Relaxed point defects in WTaN2 (C2/m)

Each is one defect in a periodic cell, named by the atoms that it adds and removes. Nearby atoms may have rearranged, and its site needn't be the most stable one. Unless it was free, the lattice is the bulk crystal's, which may come from another functional.

One interstitial He atom (HeN32Ta16W16), relaxed in r2SCAN with the lattice free:
65
Lattice="-6.4236 -2.1068 -5.8002 7.6126 -6.3176 -0.0282 -1.1895 -8.423 5.8261" pbc="T T T"
N -3.492 -4.192 -5.274
W -0.521 -6.298 -4.667
N 2.254 -8.399 -4.094
Ta -2.278 -8.404 -3.497
N -2.392 -6.299 -3.542
Ta -2.28 -4.197 -3.504
N 0.565 -10.509 -2.923
W 0.569 -8.402 -2.925
N 0.57 -6.3 -2.926
Ta 3.403 -8.403 -2.35
N -4.089 -8.402 -2.284
Ta -4.203 -6.295 -2.324
N 3.525 -6.296 -2.309
N -4.089 -4.191 -2.282
N -1.12 -12.616 -1.757
N -1.12 -8.402 -1.757
N -1.12 -4.242 -1.756
He -1.219 -2.085 -1.773
W 1.652 -10.507 -1.18
W -5.955 -8.399 -1.157
W 1.658 -6.3 -1.182
Ta -2.762 -12.614 -0.561
N -2.986 -10.509 -0.55
Ta -2.762 -8.401 -0.56
N 4.606 -8.403 -0.561
Ta 4.847 -6.291 -0.581
Ta -2.765 -4.195 -0.555
N -2.988 -6.299 -0.547
N -0.026 -14.718 -0.01
W -0.028 -12.621 -0.011
N -0.027 -10.509 -0.013
W -0.028 -8.395 -0.012
N -0.026 -6.299 -0.008
W -0.028 -4.196 -0.008
N -0.01 -2.085 0.014
Ta 2.705 -12.616 0.535
N 2.929 -10.51 0.528
Ta 2.703 -8.405 0.54
N 2.93 -6.297 0.528
Ta 2.706 -4.194 0.536
Ta -4.911 -10.508 0.553
N -4.682 -8.403 0.551
W -1.703 -10.51 1.149
W 5.903 -8.405 1.137
W -1.71 -6.297 1.161
N 1.065 -12.62 1.733
N 1.061 -8.397 1.736
N 1.065 -4.194 1.736
N 4.031 -12.614 2.257
N -3.6 -10.509 2.26
Ta 4.146 -10.51 2.302
Ta -3.469 -8.4 2.323
N 4.033 -8.403 2.262
W -0.622 -12.616 2.899
N -0.596 -10.509 2.885
W 6.99 -10.508 2.874
W -0.622 -8.402 2.902
N -0.62 -6.294 2.901
Ta 2.221 -12.614 3.476
N 2.336 -10.508 3.516
Ta 2.222 -8.401 3.475
N -2.311 -8.352 4.071
W 0.474 -10.508 4.648
N 3.436 -12.613 5.252
W 6.393 -14.714 5.789
